Relaxed surfaces of WMo5Ta6N8 (Pmm2)

Miller indices refer to the conventional cell with roughly a = 4.3 Å, b = 4.3 Å, c = 12.6 Å. A slab's termination, or an adsorbate's site, needn't be the most stable one. Unless it was free, the lattice is the bulk crystal's, which may come from another functional.

A (001) slab (5 Mo, 8 N, 6 Ta and 1 W atoms), relaxed in r2SCAN with the first 8 atoms held:
20
Lattice="4.2803 0 0 0 4.2795 0 0 0 25.6839" pbc="T T F"
Ta 0 0 11.515
Ta 2.14 2.14 11.54
N 2.14 0 11.903
N 0 2.14 11.882
N 0 0 13.773
N 2.14 2.14 13.78
Ta 0 2.14 14.122
Mo 2.14 0 14.162
N 2.14 0 7.443
N 0 2.14 7.437
Ta 0 0 7.796
Mo 2.14 2.14 7.82
Mo 2.14 0 9.632
Mo 0 2.14 9.633
W 0 0 15.979
Mo 2.14 2.14 15.981
Ta 0 2.14 17.837
Ta 2.14 0 17.883
N 0 0 18.246
N 2.14 2.14 18.259

A (001) slab (5 Mo, 8 N, 6 Ta and 1 W atoms), relaxed in r2SCAN with the first 8 atoms held:
20
Lattice="4.2803 0 0 0 4.2795 0 0 0 25.6792" pbc="T T F"
Ta 2.14 0 11.55
Ta 0 2.14 11.525
N 0 0 11.887
N 2.14 2.14 11.911
N 2.14 0 13.787
N 0 2.14 13.776
Ta 0 0 14.132
Mo 2.14 2.14 14.173
N 0 0 7.445
N 2.14 2.14 7.441
Mo 2.14 0 7.81
Ta 0 2.14 7.792
W 0 0 9.633
Mo 2.14 2.14 9.635
Mo 2.14 0 15.984
Mo 0 2.14 15.981
Ta 0 0 17.829
Ta 2.14 2.14 17.876
N 0 2.14 18.248
N 2.14 0 18.25
